Relaxed structures: I41/amd Mg2NF(101) on P63/m Si3N4(10-10)

2 cells of Mg2NF(101) on 2 of Si3N4(10-10), with [11-1] along [0001]; the film is strained by +0.3% and −2.2% in the plane and +1.1% along its normal. The learned potential PET-MAD placed the film on the substrate, for up to three pairs of terminations. DFT then relaxed up to 6 Å on each side of the interface, with the rest of the substrate held and the rest of the film rigid, and the same atoms of each slab alone.

The interface (20 F, 40 Mg, 68 N and 36 Si atoms), relaxed in r2SCAN+rVV10:
164
Lattice="-5.8054 0 0 -2.9027 -7.5971 0 0 0 51.2" pbc="T T F"
N -6.529 -3.805 6.618
N -3.626 -3.805 6.618
N -3.63 -1.031 6.736
N -0.727 -1.031 6.736
Si -5.082 -0.231 6.797
Si -2.179 -0.231 6.797
N -7.983 -6.207 6.919
N -5.08 -6.207 6.919
Si -6.531 -5.265 7.324
Si -3.629 -5.265 7.324
Si -6.53 -2.588 7.691
Si -3.628 -2.588 7.691
N -5.079 -2.323 8.647
N -2.177 -2.323 8.647
N -6.531 -5.248 9.08
N -3.628 -5.248 9.08
Si -5.079 -5.188 10.023
Si -2.177 -5.188 10.023
Si -5.081 -2.198 10.383
Si -2.179 -2.198 10.383
N -3.63 -1.364 10.825
N -0.728 -1.364 10.825
N -7.983 -6.582 11.042
N -5.08 -6.582 11.042
N -5.08 -3.794 11.047
N -2.177 -3.794 11.047
Si -6.531 -7.382 11.534
Si -3.628 -7.382 11.534
Si -5.08 -4.014 12.77
Si -2.177 -4.014 12.77
N -3.628 0 13.249
N -0.726 0 13.249
N -6.531 -4.821 13.269
N -3.628 -4.821 13.269
N -5.08 -2.428 13.47
N -2.177 -2.428 13.47
Si -3.628 -1.592 13.919
Si -0.726 -1.592 13.919
Si -6.531 -6.22 14.292
Si -3.628 -6.22 14.292
N -7.982 -6.191 15.241
N -5.08 -6.191 15.241
N -3.628 -1.406 15.643
N -0.726 -1.406 15.643
Si -5.08 -1.377 16.591
Si -2.177 -1.377 16.591
Si -7.982 -6.005 16.964
Si -5.08 -6.005 16.964
N -6.531 -5.169 17.413
N -3.628 -5.169 17.413
N -5.08 -2.776 17.614
N -2.177 -2.776 17.614
N -5.08 0 17.635
N -2.177 0 17.635
Si -6.531 -3.583 18.113
Si -3.628 -3.583 18.113
Si -5.08 -0.215 19.349
Si -2.177 -0.215 19.349
N -3.627 -3.853 19.842
N -6.532 -3.822 19.815
N -3.63 -1.035 19.775
N -0.725 -1.024 19.811
N -7.976 -6.261 20.156
N -5.087 -6.26 20.151
Si -6.53 -5.375 20.586
Si -3.63 -5.425 20.576
Si -6.532 -2.425 20.825
Si -3.627 -2.417 20.794
N -5.056 -2.377 21.716
N -2.2 -2.354 21.712
N -6.527 -5.048 22.285
N -3.637 -5.348 22.418
Si -2.099 -4.819 23.346
Si -5.161 -4.836 23.356
Si -5.058 -2 23.408
Si -2.186 -1.988 23.413
N -0.713 -0.998 23.535
Si -3.626 -6.915 23.628
N -3.633 -1.081 23.801
N -2.077 -3.43 24.229
N -5.107 -6.355 24.312
N -7.982 -6.306 24.307
N -5.109 -3.443 24.257
Si -6.604 -7.271 24.811
Mg -6.381 -3.212 25.983
F -1.036 -1.027 26.252
Mg -4.579 -6.663 26.402
N -6.562 -7.482 26.504
F -5.436 -4.924 26.64
Mg -3.066 -1.924 27.084
Mg -7.417 -5.592 27.262
N -2.073 -3.658 27.294
Mg -5.422 -0.603 27.641
Mg -3.906 -4.287 27.916
N -4.888 -2.477 28.046
N -3.468 -6.404 28.08
Mg -6.692 -3.132 28.858
F -2.118 -1.373 29.02
Mg -5.215 -7.032 29.109
F -6.398 -5.437 29.086
F -4.45 -0.189 29.87
Mg -2.838 -6.143 30.136
F -3.439 -4.167 30.067
Mg -4.34 -2.287 30.089
N -4.685 -6.817 31.037
N -6.193 -2.994 30.953
Mg -5.753 -5.015 31.139
Mg -1.442 -1.248 31.181
Mg -6.565 -7.5 31.816
Mg -2.211 -3.702 31.816
N -7.627 -5.729 31.969
N -3.273 -1.93 31.969
Mg -3.657 -6.41 32.786
Mg -5.108 -2.611 32.786
F -4.744 -4.648 32.95
F -0.39 -0.849 32.95
F -6.107 -7.327 33.884
F -1.753 -3.529 33.884
Mg -7.189 -5.562 34.046
Mg -2.835 -1.764 34.046
N -3.218 -6.245 34.864
N -4.67 -2.446 34.864
Mg -4.28 -4.472 35.014
Mg -5.732 -0.674 35.014
Mg -5.065 -6.94 35.694
Mg -6.517 -3.141 35.694
N -6.128 -5.168 35.846
N -1.773 -1.37 35.846
Mg -7.962 -5.849 36.663
Mg -3.608 -2.05 36.663
F -3.244 -4.087 36.827
F -4.696 -0.288 36.827
F -4.608 -6.766 37.761
F -6.059 -2.968 37.761
Mg -5.689 -5.001 37.923
Mg -1.335 -1.203 37.923
N -7.524 -5.684 38.741
N -3.17 -1.886 38.741
Mg -2.78 -3.911 38.892
Mg -4.232 -0.113 38.892
Mg -3.568 -6.379 39.555
Mg -5.019 -2.581 39.555
N -4.631 -4.608 39.714
N -6.083 -0.809 39.714
Mg -6.463 -5.286 40.57
Mg -2.109 -1.487 40.57
F -6.079 -7.314 40.714
F -1.725 -3.515 40.714
F -2.999 -6.163 41.568
F -4.45 -2.364 41.568
Mg -4.121 -4.413 41.741
Mg -5.572 -0.615 41.741
N -5.952 -5.091 42.671
N -1.598 -1.292 42.671
Mg -5.574 -7.121 42.906
Mg -7.025 -3.322 42.906
Mg -7.86 -5.808 43.446
Mg -3.506 -2.01 43.446
N -3.062 -4.016 43.534
N -4.513 -0.217 43.534
Mg -4.771 -4.652 44.315
Mg -0.417 -0.854 44.315
F -4.301 -6.647 44.637
F -5.752 -2.849 44.637

The strained slab of I41/amd Mg2NF(101) alone (20 F, 40 Mg and 20 N atoms), relaxed in r2SCAN+rVV10:
80
Lattice="-5.8054 0 0 -2.9027 -7.5971 0 0 0 32" pbc="T T F"
F -5.012 -4.744 6.679
F -0.657 -0.945 6.68
Mg -4.563 -6.748 7.034
Mg -6.014 -2.951 7.034
N -6.283 -7.388 7.796
N -1.928 -3.59 7.797
Mg -7.298 -5.599 7.903
Mg -2.943 -1.8 7.903
Mg -3.772 -4.284 8.438
Mg -5.224 -0.486 8.436
N -3.394 -6.315 8.681
N -4.845 -2.516 8.681
Mg -5.235 -6.996 9.609
Mg -6.686 -3.197 9.609
F -6.369 -5.251 9.777
F -2.014 -1.452 9.776
F -3.222 -4.073 10.609
F -4.674 -0.275 10.61
Mg -2.873 -6.116 10.777
Mg -4.325 -2.317 10.777
N -4.708 -6.795 11.632
N -6.159 -2.996 11.632
Mg -5.777 -5.025 11.799
Mg -1.423 -1.227 11.799
Mg -6.563 -7.493 12.461
Mg -2.209 -3.695 12.461
N -7.626 -5.722 12.614
N -3.272 -1.923 12.614
Mg -3.655 -6.402 13.431
Mg -5.106 -2.604 13.431
F -4.742 -4.641 13.595
F -0.388 -0.842 13.595
F -6.106 -7.32 14.529
F -1.752 -3.522 14.529
Mg -7.187 -5.555 14.691
Mg -2.833 -1.756 14.691
N -3.217 -6.238 15.509
N -4.668 -2.439 15.509
Mg -4.279 -4.465 15.66
Mg -5.73 -0.666 15.66
Mg -5.063 -6.932 16.339
Mg -6.515 -3.134 16.339
N -6.126 -5.161 16.491
N -1.772 -1.362 16.491
Mg -7.96 -5.842 17.308
Mg -3.607 -2.043 17.308
F -3.242 -4.08 17.473
F -4.694 -0.281 17.473
F -4.606 -6.759 18.406
F -6.057 -2.961 18.406
Mg -5.688 -4.994 18.568
Mg -1.333 -1.196 18.568
N -7.522 -5.677 19.386
N -3.168 -1.878 19.386
Mg -2.779 -3.904 19.537
Mg -4.23 -0.106 19.537
Mg -3.566 -6.372 20.2
Mg -5.017 -2.574 20.2
N -4.63 -4.601 20.359
N -6.081 -0.802 20.359
Mg -6.462 -5.279 21.215
Mg -2.108 -1.48 21.215
F -6.077 -7.307 21.359
F -1.723 -3.508 21.359
F -2.997 -6.155 22.213
F -4.449 -2.357 22.213
Mg -4.119 -4.406 22.386
Mg -5.57 -0.607 22.386
N -5.95 -5.083 23.316
N -1.596 -1.285 23.316
Mg -5.572 -7.114 23.551
Mg -7.024 -3.315 23.551
Mg -7.858 -5.801 24.091
Mg -3.504 -2.003 24.091
N -3.06 -4.008 24.179
N -4.511 -0.21 24.179
Mg -4.769 -4.645 24.96
Mg -0.415 -0.847 24.96
F -4.299 -6.64 25.282
F -5.75 -2.841 25.282
